Relaxed structures: amorphous Sn39In37Ge24 oxide

A learned potential made each cell by melting and quenching, and DFT then relaxed it at 0 K.

A cell of the glass, with its volume free (Ge9In14O67Sn14), relaxed in r2SCAN+rVV10:
104
Lattice="11.0248 0 0 0 11.0248 0 0 0 11.0248" pbc="T T T"
Sn 4.95 1.969 0.118
O 4.685 10.95 0.177
Sn 8.964 7.472 0.316
O 7.118 8.427 0.326
O 2.233 1.724 0.494
O 5.965 3.753 0.537
Ge 10.304 10.497 0.478
In 2.58 10.598 0.531
O 10.878 6.69 0.604
O 8.567 5.468 0.707
O 2.141 8.602 0.769
Sn 8.118 1.338 1.088
O 0.51 3.62 1.171
O 3.252 4.085 1.188
O 10.156 1.156 1.256
In 5.907 7.127 1.343
Sn 2.478 6.894 1.692
Ge 2.079 2.923 1.777
Sn 10.478 5.178 1.799
O 0.011 9.749 1.927
O 4.722 2.091 2.134
O 4.271 6.235 2.137
O 6.984 10.865 2.172
O 8.865 7.991 2.262
O 7.575 2.617 2.451
In 5.008 4.23 2.587
O 2.944 10.876 2.595
O 6.784 5.788 2.686
O 1.164 5.867 2.822
In 4.997 0.117 2.926
O 5.56 8.652 2.866
Sn 7.543 9.131 3.169
O 9.539 4.56 3.344
O 1.706 2.444 3.385
O 2.659 7.981 3.491
Ge 10.662 9.716 3.627
O 8.999 10.248 4.008
Ge 7.298 2.578 4.151
O 6.272 3.998 4.373
Ge 6.946 5.863 4.442
O 10.901 8.199 4.419
O 3.317 4.346 4.485
O 6.249 1.24 4.642
Sn 4.39 8.105 4.596
Sn 1.306 6.899 4.663
O 7.266 7.757 4.714
O 4.406 10.127 4.719
In 2.401 10.831 4.651
O 0.317 10.972 4.67
O 8.86 2.387 4.998
Ge 2.239 3.043 4.995
O 5.26 6.252 4.999
Sn 9.959 4.204 5.227
O 3.105 1.59 5.548
O 8.191 5.289 5.592
O 0.443 5.461 5.62
O 0.539 2.823 5.696
In 9.216 0.347 5.844
O 2.891 7.096 5.891
O 7.122 10.306 5.883
In 3.914 5.313 6.333
Ge 6.227 0.84 6.468
O 5.066 8.408 6.567
O 2.385 9.937 6.624
Sn 7.092 8.46 6.692
O 8.968 7.725 6.819
O 5.476 2.464 6.897
O 2.649 3.727 7.018
O 7.807 1.26 7.225
O 9.866 4.132 7.288
O 10.103 10.463 7.475
Sn 3.698 1.961 7.575
O 6.627 6.624 7.646
O 4.924 0.137 7.683
Sn 0.612 3.153 7.74
In 8.561 5.727 7.735
Sn 3.886 9.393 7.835
O 1.824 1.464 8.106
In 1.037 10.531 8.178
O 0.51 8.323 8.3
Sn 9.557 8.735 8.442
O 4.189 5.628 8.455
O 7.572 9.374 8.528
O 10.309 1.961 8.786
In 8.249 2.314 8.888
O 7.526 4.289 9.014
Ge 5.516 6.679 9.005
O 5.006 8.36 9.296
O 9.059 6.948 9.381
O 2.664 9.762 9.362
O 4.073 2.721 9.506
O 1.105 3.904 9.504
In 3.038 4.504 9.987
In 1.188 7.815 10.126
In 6.514 10.085 10.23
O 6.722 1.288 10.35
O 0.616 11.013 10.422
O 6.18 6.037 10.509
O 10.175 8.928 10.522
In 0.213 2.184 10.646
O 2.524 6.321 10.744
Ge 7.424 4.444 10.803
O 8.631 2.981 10.94
O 8.592 10.762 10.954

A cell of the glass, with its volume free (Ge8In12O62Sn14), relaxed in r2SCAN+rVV10:
96
Lattice="10.8379 0 0 0 10.8379 0 0 0 10.8379" pbc="T T T"
In 8.803 1.08 0.063
O 10.415 6.045 0.213
O 4.739 6.624 0.209
Sn 4.491 1.325 0.289
O 7.415 5.004 0.378
O 4.842 10.199 0.42
O 2.626 4.246 0.693
Sn 6.728 6.809 0.848
O 6.562 1.547 0.882
O 9.096 2.989 0.876
Sn 3.783 8.489 0.933
O 0.447 9.626 0.912
O 2.185 7.123 1.15
In 6.822 10.147 1.364
O 5.294 3.973 1.502
O 8.219 7.803 1.702
Sn 7.319 3.411 1.78
Ge 2.165 5.509 1.807
O 5.671 8.235 1.868
O 8.826 10.735 1.9
O 3.766 1.689 2.131
In 9.788 6.573 2.192
Ge 10.431 10.19 2.357
O 0.662 5.434 2.707
O 8.423 4.971 2.791
O 3.187 9.22 2.757
O 0.411 0.753 2.983
Sn 4.072 3.455 3.106
O 3.33 5.367 3.1
O 10.665 8.609 3.297
O 5.965 10.416 3.258
O 7.827 2.401 3.457
In 3.965 0.204 3.652
O 6.274 6.703 3.968
Sn 6.042 8.617 4.068
O 5.678 4.056 4.197
In 1.976 8.68 4.382
In 10.276 1.662 4.549
O 2.526 3.264 4.489
Ge 8.971 4.799 4.454
O 9.703 6.454 4.534
O 4.675 1.896 4.624
O 10.382 3.784 4.684
In 1.352 4.969 4.672
O 9.449 10.483 4.829
O 2.373 10.668 4.973
Sn 6.713 2.368 5.108
Sn 9.56 8.384 5.14
O 2.12 6.849 5.281
O 7.629 8.923 5.264
O 4.572 8.903 5.389
Sn 5.993 5.546 5.518
O 7.754 4.472 5.631
O 6.459 0.462 5.757
O 8.621 1.821 6.015
O 0.509 8.849 5.999
Ge 8.084 10.78 5.96
In 3.836 3.164 6.165
O 4.16 5.264 6.288
O 0.467 1.475 6.426
O 5.841 3.128 6.788
O 1.508 4.808 6.804
Sn 2.125 0.449 6.851
O 6.65 6.761 6.946
Sn 2.758 6.456 7.21
O 9.294 7.994 7.195
Ge 4.79 9.242 7.163
O 3.934 10.763 7.466
O 8.855 10.575 7.568
O 2.634 2.393 7.687
Ge 0.125 8.592 7.755
O 6.368 9.425 7.837
In 9.862 1.687 7.919
O 3.947 7.867 7.878
O 1.166 10.114 8.175
Ge 1.666 3.809 8.259
O 1.151 7.217 8.289
O 8.247 4.87 8.505
Ge 7.007 6.1 8.497
In 6.6 3.167 8.668
Sn 8.125 9.079 8.746
O 0.093 3.486 8.888
O 2.838 4.999 8.949
O 5.633 5.087 8.967
O 8.304 2.262 9.173
O 10.158 8.784 9.395
O 7.321 7.384 9.691
O 10.559 0.903 9.807
O 4.849 2.814 9.83
In 9.426 4.394 10.185
Sn 1.321 10.661 10.216
O 2.487 8.972 10.281
O 7.721 10.192 10.315
O 2.66 1.209 10.352
In 0.794 7.6 10.429
Sn 4.303 4.692 10.474

A cell of the glass, with its volume free (Ge9In14O67Sn14), relaxed in r2SCAN+rVV10:
104
Lattice="11.1033 0 0 0 11.1033 0 0 0 11.1033" pbc="T T T"
O 5.371 1.838 0.288
In 4.728 10.833 0.315
O 0.225 1.448 0.406
O 3.435 8.885 0.505
In 8.339 9.284 0.485
O 6.681 6.283 0.727
O 7.717 3.789 0.875
O 3.935 5.396 0.935
O 2.839 0.476 1.047
O 10.241 4.671 1.096
In 4.802 7.452 1.05
O 6.066 9.365 1.11
Sn 0.97 10.834 1.153
Ge 6.647 2.426 1.327
O 10.27 9.985 1.308
In 0.73 3.186 1.476
O 3.063 3.198 1.835
O 7.63 1.158 2.039
Ge 2.957 5.182 2.393
O 2.755 7.079 2.424
O 4.997 0.289 2.511
O 5.818 3.496 2.541
Sn 6.722 5.3 2.498
O 8.169 9 2.572
O 1.223 4.836 2.691
Sn 3.364 1.422 2.82
O 10.871 7.542 2.849
O 1.319 1.486 2.889
O 5.573 6.942 2.896
O 1.31 9.664 2.921
Sn 6.381 10.021 3.031
In 10.338 5.428 3.137
Ge 1.476 7.915 3.245
Sn 10.02 9.449 3.271
O 8.361 5.781 3.391
O 9.994 3.006 3.454
O 10.184 0.347 3.692
Sn 8.509 1.482 3.845
O 3.673 5.047 4.004
O 7.561 10.832 4.427
Sn 0.269 1.969 4.531
O 5.34 9.175 4.51
O 3.681 1.959 4.665
O 7.116 2.549 4.759
O 6.216 5.275 4.776
In 5.088 3.461 4.875
Sn 5.363 7.172 4.852
O 1.609 7.412 4.934
O 10.257 5.896 5.241
O 10.03 9.166 5.25
O 0.997 3.657 5.398
In 2.368 5.479 5.64
In 8.141 5.848 5.666
O 7.121 7.63 5.73
O 9.339 1.534 5.879
O 0.94 0.954 6.077
In 7.049 9.668 6.153
O 4.012 6.866 6.278
In 11.065 7.663 6.339
O 3.48 3.951 6.54
In 10.35 10.842 6.635
Sn 7.631 2.38 6.735
O 6.111 0.42 6.818
O 8.637 4.161 6.827
In 10.668 4.413 6.758
O 5.905 3.301 6.86
O 3.282 11.062 7.025
In 2.459 2.146 7.08
O 1.033 5.995 7.315
O 9.327 6.995 7.487
O 0.568 9.399 7.454
O 5.398 9.088 7.551
O 8.506 10.204 7.556
Ge 4.87 10.805 7.785
Sn 4.762 4.206 8.147
O 6.01 5.929 8.148
O 0.793 3.456 8.166
Sn 4.508 7.381 8.189
Sn 2.02 10.294 8.456
O 7.624 1.754 8.585
O 10.197 0.579 8.77
O 3.39 5.659 8.818
O 2.824 8.412 8.814
Ge 8.442 0.26 8.935
O 1.699 1.067 8.859
O 3.715 2.719 8.923
Ge 9.367 6.738 9.191
Sn 1.428 5.275 9.27
O 4.22 10.781 9.423
Sn 0.188 2.105 9.594
O 10.51 5.436 9.551
O 8.129 5.49 9.829
O 9.533 2.915 10.003
O 5.585 4.273 10.08
Ge 6.343 5.864 10.082
O 5.362 7.404 10.055
O 9.226 8.052 10.25
O 1.249 9.779 10.423
O 7.685 10.765 10.362
Ge 2.218 8.275 10.527
O 1.584 3.719 10.628
O 1.468 6.756 10.686
In 3.815 3.358 10.947
Ge 9.122 4.301 10.908

A cell of the glass, with its volume free (Ge9In14O67Sn14), relaxed in r2SCAN+rVV10:
104
Lattice="11.1242 0 0 0 11.1242 0 0 0 11.1242" pbc="T T T"
Sn 0.624 6.421 0.246
Ge 4.386 10.828 0.217
O 8.482 0.295 0.374
Ge 9.267 4.026 0.386
O 3.19 9.599 0.377
O 1.05 8.434 0.537
O 10.069 2.376 0.785
O 11.026 4.646 0.848
O 8.318 5.551 0.806
O 7.79 3.123 0.869
O 4.423 7.234 1.019
O 5.874 10.08 1.039
Sn 10.233 9.038 1.08
In 1.104 2.806 1.157
In 6.232 8.092 1.473
O 3.98 0.705 1.604
Ge 8.248 1.588 1.615
Sn 3.713 5.381 1.637
Sn 4.879 2.523 1.74
O 2.998 3.479 1.661
O 2.017 6.403 1.748
O 8.347 8.667 1.714
O 5.482 4.487 2.097
In 2.636 8.472 2.09
O 6.569 1.34 2.206
O 11.092 10.401 2.189
In 8.678 6.655 2.45
O 10.688 7.411 2.669
O 0.934 1.829 2.924
O 9.159 1.234 3.123
O 6.675 6.913 3.113
In 5.597 10.909 3.138
Ge 10.847 0.662 3.23
O 4.417 9.002 3.241
O 4.816 2.49 3.762
O 7.536 3.678 3.836
O 3.782 5.36 3.927
O 1.026 5.274 4.032
Sn 5.683 4.376 4.148
O 9.426 5.609 4.107
Ge 10.989 6.53 4.189
O 2.017 8.882 4.188
O 6.821 9.783 4.353
O 4.088 0.102 4.618
Sn 6.221 7.831 4.821
O 0.001 0.109 4.925
Ge 3.572 9.473 4.912
Ge 2.42 4.858 5.022
Sn 8.939 3.81 5.176
O 2.257 3.138 5.272
Sn 3.827 1.979 5.437
O 6.256 5.849 5.468
O 10.798 7.553 5.589
O 10.338 2.573 5.902
O 4.705 8.473 5.871
O 4.979 3.621 5.982
In 0.786 9.296 6.003
O 7.751 8.135 6.056
O 8.423 0.911 6.261
In 7.601 10.161 6.331
Ge 10.235 0.812 6.367
O 9.943 5.003 6.54
O 2.248 5.752 6.51
O 2.751 9.925 6.493
O 9.95 10.01 6.699
O 7.689 3.559 6.751
In 9.038 6.774 6.78
O 5.904 0.083 7.179
O 3.386 1.289 7.237
Sn 6.068 4.813 7.274
In 7.178 1.755 7.837
O 0.162 0.913 7.852
In 10.029 3.595 8.045
O 7.393 6.089 8.031
Sn 4.138 10.529 7.979
O 4.435 5.683 8.213
O 0.75 8.889 8.157
O 0.963 3.645 8.274
Sn 2.444 5.075 8.382
Sn 1.945 1.823 8.643
O 5.958 3.276 8.598
Sn 9.993 9.326 8.617
O 8.164 10.216 8.638
O 9.367 7.469 8.69
O 8.954 2.027 8.914
O 3.952 8.661 8.941
O 3.339 3.347 9.027
O 2.671 11.1 9.291
O 1.632 6.468 9.624
O 9.329 4.643 9.798
In 2.004 9.069 9.784
O 5.292 11.015 9.821
In 4.828 6.979 9.9
Ge 4.947 3.918 9.963
Sn 8.073 6.324 9.963
In 10.174 1.036 10.243
O 6.193 5.341 10.268
O 1.022 1.793 10.44
O 10.513 10.089 10.397
In 7.178 10.155 10.427
O 6.829 7.964 10.476
O 3.748 5.129 10.721
O 5.147 2.492 10.946
O 9.955 7.311 11.111

A cell of the glass, with its volume free (Ge8In12O62Sn14), relaxed in r2SCAN+rVV10:
96
Lattice="10.6238 0 0 0 10.6238 0 0 0 10.6238" pbc="T T T"
O 5.147 2.635 0.273
Ge 3.995 7.012 0.335
Ge 8.55 3.732 0.494
O 1.753 10.047 0.545
O 7.397 10.366 0.656
O 4.632 0.085 0.772
O 7.733 2.223 0.864
In 3.235 3.965 0.912
In 0.413 5.764 0.915
Sn 8.799 8.837 1.041
O 5.418 7.612 1.153
O 2.588 7.196 1.374
O 10.311 7.589 1.453
O 9.481 4.58 1.683
Sn 6.13 1.124 1.809
In 2.196 1.059 1.874
O 1.759 4.884 2.199
In 1.229 8.81 2.157
O 0.359 1.861 2.31
O 3.474 2.591 2.418
O 7.017 5.423 2.503
O 9.867 9.947 2.497
O 7.607 8.219 2.647
Sn 5.961 6.973 2.973
O 4.465 5.244 3.072
O 7.87 0.76 3.233
Ge 9.729 1.113 3.205
O 6.04 2.661 3.301
O 5.584 10.423 3.251
Sn 2.728 6.179 3.422
O 2.336 10.169 3.356
In 8.525 4.852 3.639
O 4.287 7.906 3.67
O 9.039 2.744 3.882
O 1.371 7.532 3.904
Sn 4.167 3.402 4.11
In 8.358 9.408 4.152
Ge 7.362 2.209 4.422
Sn 4.069 9.953 4.382
O 3.793 1.526 4.775
O 2.466 4.607 4.755
O 9.872 0.278 4.853
O 10.034 5.271 4.942
O 9.672 8.099 5.138
O 7.671 6.546 5.186
O 7.328 3.838 5.374
O 6.902 9.147 5.596
In 0.737 3.79 5.662
Sn 0.917 8.402 5.7
O 5.21 6.754 5.752
O 7.002 1.361 5.871
O 2.846 8.763 5.921
O 4.597 3.879 6.062
Ge 9.284 6.511 6.074
O 1.33 1.81 6.162
Ge 6.686 7.545 6.396
O 4.601 10.373 6.431
O 9.589 2.747 6.663
Sn 10.219 0.841 6.777
In 3.328 1.561 6.751
Ge 4.648 5.456 6.807
O 0.374 6.777 6.796
Ge 8.039 3.53 6.981
Sn 6.547 10.52 7.106
O 0.47 9.696 7.173
O 8.77 5.133 7.409
O 8.248 7.536 7.414
O 1.259 4.247 7.621
O 3.297 6.378 7.57
O 8.46 0.187 7.782
O 5.798 8.452 7.767
Sn 3.676 8.61 7.77
O 5.975 5.441 7.986
O 7.25 2.777 8.339
O 4.058 2.59 8.38
Sn 1.357 6.077 8.433
O 2.945 10.514 8.544
O 0.295 1.1 8.729
O 1.801 8.049 8.793
O 5.861 0.259 8.977
Sn 8.288 6.343 9.06
In 0.985 2.995 9.254
Sn 0.998 9.873 9.303
In 5.74 3.896 9.356
O 10.211 6.248 9.555
In 8.592 1.008 9.737
O 4.169 8.241 9.712
Sn 4.118 1.172 9.794
O 9.638 2.966 9.964
O 1.721 4.878 10.099
O 7.517 4.878 10.224
O 7.695 7.84 10.233
O 9.764 9.828 10.152
In 5.972 9.15 10.302
O 4.358 5.363 10.481
O 2.407 2.135 10.581

A cell of the glass, with its volume free (Ge9In14O67Sn14), relaxed in r2SCAN+rVV10:
104
Lattice="11.0764 0 0 0 11.0764 0 0 0 11.0764" pbc="T T T"
O 5.317 9.773 0.096
O 2.867 10.175 0.132
Sn 9.995 3.407 0.563
O 0.555 8.732 0.697
Sn 6.789 4.678 0.753
O 3.464 7.644 0.891
Sn 4.124 0.358 1.044
O 3.442 2.348 0.98
O 7.901 10.502 1.535
O 8.501 4.28 1.583
O 6.491 6.566 1.562
O 9.272 7.083 1.586
In 10.963 0.173 1.699
Sn 1.419 7.084 1.735
In 4.431 5.982 1.831
Ge 8.836 8.845 1.803
O 9.633 1.824 1.932
In 1.876 3.384 2.086
O 11.03 4.233 2.099
O 2.502 5.386 2.093
O 5.622 0.853 2.224
O 5.533 4.198 2.262
O 1.22 1.406 2.618
O 10.199 9.67 2.721
O 3.325 10.731 2.911
In 9.63 5.504 3.075
O 1.981 8.395 3.182
Sn 7.062 10.781 3.33
O 0.114 6.822 3.365
O 7.907 8.754 3.361
In 5.366 2.59 3.465
Ge 9.174 2.109 3.627
In 6.672 7.144 3.621
O 7.466 1.695 3.688
O 3.233 2.786 3.69
O 4.607 7.082 3.684
Sn 3.738 8.882 3.797
O 5.572 9.605 3.966
Sn 2.466 1.015 4.16
In 0.185 8.738 4.294
O 7.971 5.782 4.437
O 9.944 0.838 4.543
O 9.321 3.624 4.485
O 1.228 10.61 4.921
O 4.739 1.228 5.236
O 5.998 3.824 5.187
O 7.347 10.791 5.517
O 1.292 1.874 5.703
Sn 7.857 4.257 5.809
O 1.177 4.734 5.813
O 3.473 9.307 5.767
Ge 11.037 0.407 5.877
In 5.39 10.411 5.98
O 0.773 7.667 6.053
O 10.226 9.775 6.205
O 3.526 3.987 6.436
O 8.638 7.609 6.364
Ge 1.926 3.282 6.645
O 5.749 8.301 6.594
Sn 5.071 2.74 6.656
Ge 1.545 6.186 6.683
O 7.261 2.578 7.106
O 3.22 6.551 7.212
In 8.434 10.87 7.249
O 9.177 4.589 7.269
O 10.226 0.973 7.393
Ge 7.221 7.692 7.438
Sn 10.309 7.949 7.406
O 3.43 1.758 7.469
O 6.633 6.007 7.638
Sn 3.906 8.395 7.57
O 4.521 10.324 8.014
O 0.978 3.231 8.132
O 0.503 6.259 8.119
O 7.602 9.188 8.357
Ge 3.421 0.495 8.625
O 5.397 3.376 8.612
In 4.837 5.578 8.739
O 1.708 0.14 8.753
Ge 8.855 5.246 8.84
O 8.952 6.994 8.878
O 7.382 0.56 8.998
O 10.795 8.872 9.055
In 0.07 1.669 9.219
Sn 7.318 2.55 9.23
O 4.931 7.687 9.305
O 2.667 8.641 9.258
O 3.13 4.414 9.409
In 1.124 4.794 9.667
O 7.497 4.612 9.76
O 4.293 1.107 10.035
O 9.231 2.411 9.988
O 10.052 4.974 10.134
Sn 1.143 9.749 10.136
In 7.259 10.07 10.386
Sn 4.345 3.153 10.45
Ge 3.976 8.648 10.62
O 11.034 0.187 10.734
In 10.162 7.343 10.685
O 0.764 2.985 10.887
O 5.031 5.1 10.873
O 6.324 2.706 11.027
O 0.91 6.333 11.038
O 8.795 8.904 11.053
